Relaxed surfaces of BiSrTiAlO6 (R3)

Miller indices refer to the conventional cell with roughly a = 5.5 Å, c = 13.6 Å. A slab's termination, or an adsorbate's site, needn't be the most stable one. Unless it was free, the lattice is the bulk crystal's, which may come from another functional.

A (01-12) slab (3 Al, 3 Bi, 18 O, 3 Sr and 3 Ti atoms), relaxed in r2SCAN with the first 10 atoms held:
30
Lattice="5.4597 0 0 0 5.5266 0 0 0 25.2634" pbc="T T F"
O 0.097 2.379 11.642
O 2.643 5.024 11.584
Sr 0 5.283 11.714
Bi 2.73 2.83 11.929
O 4.103 3.753 13.413
O 4.064 1.097 13.489
O 1.444 3.667 13.537
O 1.298 1.001 13.627
Al 0 2.461 13.592
Ti 2.73 5.35 13.68
O 5.207 2.168 7.746
O 3.041 5.175 7.785
Sr 2.679 2.521 7.916
Bi 5.185 0.005 7.981
O 1.211 3.923 9.543
O 1.462 1.09 9.583
Al 2.679 5.204 9.665
O 4.266 0.721 9.775
Ti 0.015 2.493 9.751
O 3.891 3.557 9.831
O 5.4 2.449 15.538
Sr 2.725 2.535 15.495
O 2.816 5.159 15.549
Bi 0.079 5.397 16.038
Ti 5.426 2.587 17.341
Al 2.776 5.244 17.333
O 1.422 1.044 17.355
O 1.35 3.922 17.425
O 4.179 0.982 17.456
O 4.079 3.849 17.515

A (01-12) slab (6 Al, 6 Bi, 36 O, 6 Sr and 6 Ti atoms), relaxed in r2SCAN with the first 26 atoms held:
60
Lattice="7.7687 0 0 0.0946 7.7681 0 0 0 27.0513" pbc="T T F"
O 1.761 1.603 11.296
O 5.693 5.487 11.296
Sr 3.759 3.713 11.369
Sr 7.69 7.597 11.369
Bi 3.932 0.047 11.584
Bi 0.095 3.931 11.584
O 7.568 1.764 13.143
O 1.716 3.603 13.068
O 3.731 5.648 13.143
O 5.648 7.487 13.068
O 3.624 1.55 13.191
Al 1.751 1.73 13.247
O 7.555 5.434 13.191
Al 5.683 5.614 13.247
Ti 5.725 1.818 13.334
O 5.556 3.664 13.282
Ti 1.888 5.702 13.334
O 1.719 7.548 13.282
O 1.594 1.697 15.122
O 5.526 5.581 15.122
O 5.693 1.65 15.18
O 1.856 5.534 15.18
Sr 7.69 3.76 15.252
Sr 3.853 7.644 15.252
Bi 0.095 0.094 15.468
Bi 4.026 3.978 15.468
Bi 7.607 7.517 7.932
O 7.646 5.666 9.027
O 1.689 7.466 9.04
O 7.502 1.584 9.089
O 5.779 7.569 9.088
O 3.691 1.7 9.328
O 5.616 3.609 9.298
O 3.687 5.566 9.399
Ti 1.886 1.833 9.5
Al 5.602 1.767 9.457
O 1.745 3.668 9.453
Ti 5.516 5.416 9.481
Al 1.833 5.588 9.477
O 5.512 1.601 11.245
O 1.56 5.598 11.254
O 3.711 1.994 16.907
O 1.87 7.558 16.869
O 5.712 3.675 16.992
O 3.717 5.384 17.046
O 7.652 5.892 17.117
O 7.492 1.462 17.163
Al 5.636 1.802 17.242
Ti 1.884 1.917 17.217
O 1.644 3.729 17.231
Al 1.852 5.664 17.231
O 5.299 7.605 17.294
Ti 5.818 5.646 17.353
O 2.15 1.459 19.014
O 2.092 5.96 19.02
Sr 0.259 7.531 19.039
Bi 3.947 0.021 19.12
O 5.262 1.744 19.067
Sr 3.706 3.874 19.061
O 5.601 5.669 19.113

A (01-15) slab (10 Al, 10 Bi, 60 O, 10 Sr and 10 Ti atoms), relaxed in r2SCAN with the first 34 atoms held:
100
Lattice="9.4953 0 0 -3.1393 10.4585 0 0 0 27.2973" pbc="T T F"
Sr 7.861 2.36 11.462
Sr 6.292 7.589 11.462
Al 4.649 1.396 11.955
Al 3.08 6.625 11.955
O 5.451 3.053 12.345
O 3.882 8.282 12.345
O 6.131 0.333 12.42
O 4.562 5.562 12.42
O 0.695 2.957 12.517
O -0.875 8.186 12.517
Bi 1.724 0.518 12.969
Bi 0.155 5.747 12.969
Ti 6.331 4.751 13.268
Ti 4.761 9.98 13.268
O 3.741 1.214 13.593
O 7.895 3.827 13.639
O 2.171 6.443 13.593
O 6.325 9.056 13.639
O 8.53 1.205 13.723
O 6.96 6.434 13.723
Sr 3.152 3.796 13.822
Sr 1.583 9.026 13.822
Al -0.06 2.832 14.315
Al -1.629 8.062 14.315
O 0.742 4.49 14.705
O -0.827 9.719 14.705
O 1.422 1.77 14.78
O -0.147 6.999 14.78
O 5.481 4.394 14.877
O 3.912 9.623 14.877
Bi 6.511 1.954 15.329
Bi 4.941 7.184 15.329
Ti 3.191 0.958 15.628
Ti 1.622 6.187 15.628
O 5.211 1.378 7.404
O 3.641 6.607 7.404
Bi 0.203 2.664 8.122
Bi -1.367 7.893 8.122
O 6.947 3.7 8.434
O 5.377 8.93 8.434
Ti 6.383 1.956 8.509
Ti 4.813 7.185 8.509
O 1.014 0.853 8.85
O 8.02 1.125 8.831
O -0.556 6.083 8.85
O 6.45 6.354 8.831
Sr 3.401 0.936 8.916
Sr 1.832 6.166 8.916
O 2.067 3.407 8.959
O 0.497 8.636 8.959
Al 7.638 5.009 9.386
Al 6.068 10.238 9.386
O -0.267 3.642 9.955
O -1.837 8.871 9.955
O 5.513 1.7 10.14
O 3.943 6.929 10.14
Bi 4.82 4.25 10.66
Bi 3.25 9.479 10.66
Ti 1.596 3.406 10.871
Ti 0.026 8.635 10.871
O 6.924 4.923 11.048
O 5.355 10.152 11.048
O 3.123 2.397 11.231
O 2.233 5.049 11.239
O 1.554 7.626 11.231
O 0.663 10.278 11.239
O 4.752 0.059 15.897
O 8.51 2.652 15.9
O 3.183 5.288 15.897
O 6.94 7.882 15.9
O 3.745 2.665 16.128
O 2.175 7.894 16.128
Sr 7.808 5.18 16.166
Sr 6.238 10.409 16.166
Al 4.656 4.296 16.782
Al 3.086 9.526 16.782
O 7.009 0.731 17.047
O 5.439 5.96 17.047
O 2.297 0.499 17.143
O 6.189 3.246 17.135
O 0.727 5.728 17.143
O 4.62 8.475 17.135
Bi 1.892 3.126 17.875
Bi 0.322 8.355 17.875
Ti 7.978 2.345 18.228
Ti 6.408 7.575 18.228
O -0.069 1.172 18.306
O -1.639 6.402 18.306
O 3.667 4.182 18.352
O 2.098 9.411 18.352
Al 1.416 0.396 18.748
Sr 4.912 1.5 18.74
O -0.36 3.894 18.728
Al -0.154 5.625 18.748
Sr 3.342 6.729 18.74
O -1.929 9.124 18.728
O 2.426 1.678 19.413
O 0.856 6.907 19.413
O 7.035 2.071 19.584
O 5.466 7.301 19.584

A (10-10) slab (7 Al, 7 Bi, 42 O, 7 Sr and 7 Ti atoms), relaxed in r2SCAN with the first 26 atoms held:
70
Lattice="5.4597 0 0 0 13.6186 0 0 0 26.2829" pbc="T T F"
Al 2.73 0.646 11.585
O 0.097 4.006 11.606
Bi 2.73 4.54 11.585
Ti 2.73 7.608 11.585
O 5.373 10.684 11.626
Sr 2.73 10.972 11.585
O 4.103 6.144 12.278
O 1.334 13.085 12.279
O 1.444 6.144 12.428
O 4.028 13.085 12.447
O 2.643 1.605 13.202
Sr 0 1.893 13.161
Al 0 5.185 13.161
O 2.827 8.545 13.182
Bi 0 9.079 13.161
Ti 0 12.148 13.161
O 4.064 4.006 13.855
O 1.373 10.684 13.854
O 1.298 4.006 14.023
O 4.174 10.684 14.004
Bi 2.73 0 14.738
Ti 2.73 3.069 14.738
Sr 2.73 6.432 14.738
Al 2.73 9.725 14.738
O 5.373 6.144 14.778
O 0.097 13.085 14.759
O 2.675 13.017 7.366
O 2.776 6.439 7.52
Bi 2.583 8.444 8.174
Sr 2.716 1.607 8.37
O 5.32 1.649 8.574
O 0.562 8.384 8.606
Al 2.72 5.149 8.653
Ti 2.876 11.885 8.665
O 1.417 3.989 8.958
O 4.354 10.848 8.978
O 4.113 4.165 9.146
O 1.579 10.746 9.33
Al 0.101 9.779 9.844
Ti 0.037 3.084 9.87
O 2.94 13.145 10.048
Bi 5.427 0.059 10.061
O 2.557 6.165 10.108
Sr 5.447 6.464 10.069
O 3.886 8.511 10.387
O 1.419 1.638 10.678
O 4.192 1.643 10.905
O 1.209 8.522 11.071
O 1.19 8.596 15.349
O 4.088 1.568 15.394
O 1.449 1.571 15.681
O 3.785 8.532 15.844
Sr 0.017 10.874 16.229
O 2.549 10.89 16.181
Ti 0.202 7.383 16.261
Al 5.415 0.693 16.443
O 2.943 3.944 16.369
Bi 0.052 3.985 16.996
O 1.648 6.441 16.974
O 4.085 13.124 17.093
O 1.284 13.105 17.455
Ti 2.759 12.009 17.57
Al 2.657 5.17 17.668
O 5.178 1.996 17.784
O 4.293 5.765 17.763
O 5.425 8.602 17.793
Sr 2.61 1.823 17.929
Bi 3.374 8.641 18.039
O 1.607 4.107 18.565
O 3.372 10.696 18.698

A (10-14) slab (4 Al, 4 Bi, 24 O, 4 Sr and 4 Ti atoms), relaxed in r2SCAN with the first 16 atoms held:
40
Lattice="5.4597 0 0 0 7.7687 0 0 0 26.5574" pbc="T T F"
Bi 2.73 4.026 11.466
Ti 0 1.888 11.739
Sr 2.73 7.69 11.773
O 0.097 3.731 11.912
Al 0 5.683 11.864
O 5.373 7.555 12.03
O 4.064 5.556 13.226
O 1.373 1.594 13.332
O 1.298 5.693 13.324
O 4.174 1.716 13.42
Bi 0 0.095 14.229
Sr 0 3.759 14.535
Ti 2.73 5.725 14.502
Al 2.73 1.751 14.626
O 2.827 7.568 14.675
O 2.643 3.624 14.793
O 3.833 5.867 7.73
O 3.956 1.746 7.934
O 1.031 5.771 7.893
Bi 4.821 7.589 8.476
Sr 5.135 3.882 8.669
Ti 2.403 5.765 8.907
O 2.517 3.687 9.235
Al 2.763 1.818 9.298
O 2.769 7.693 9.306
O 1.23 1.724 10.378
O 4.129 5.47 10.581
O 3.93 1.913 10.7
O 1.459 5.679 10.728
O 1.201 1.656 15.919
O 4.026 5.504 16.091
O 1.473 5.619 16.219
O 3.863 1.831 16.281
Bi 2.957 3.696 17.008
Al 5.45 5.664 17.094
Sr 2.749 7.585 17.234
Ti 0.238 1.687 17.445
O 5.25 3.83 17.592
O 5.299 7.395 17.658
O 1.575 1.687 18.512
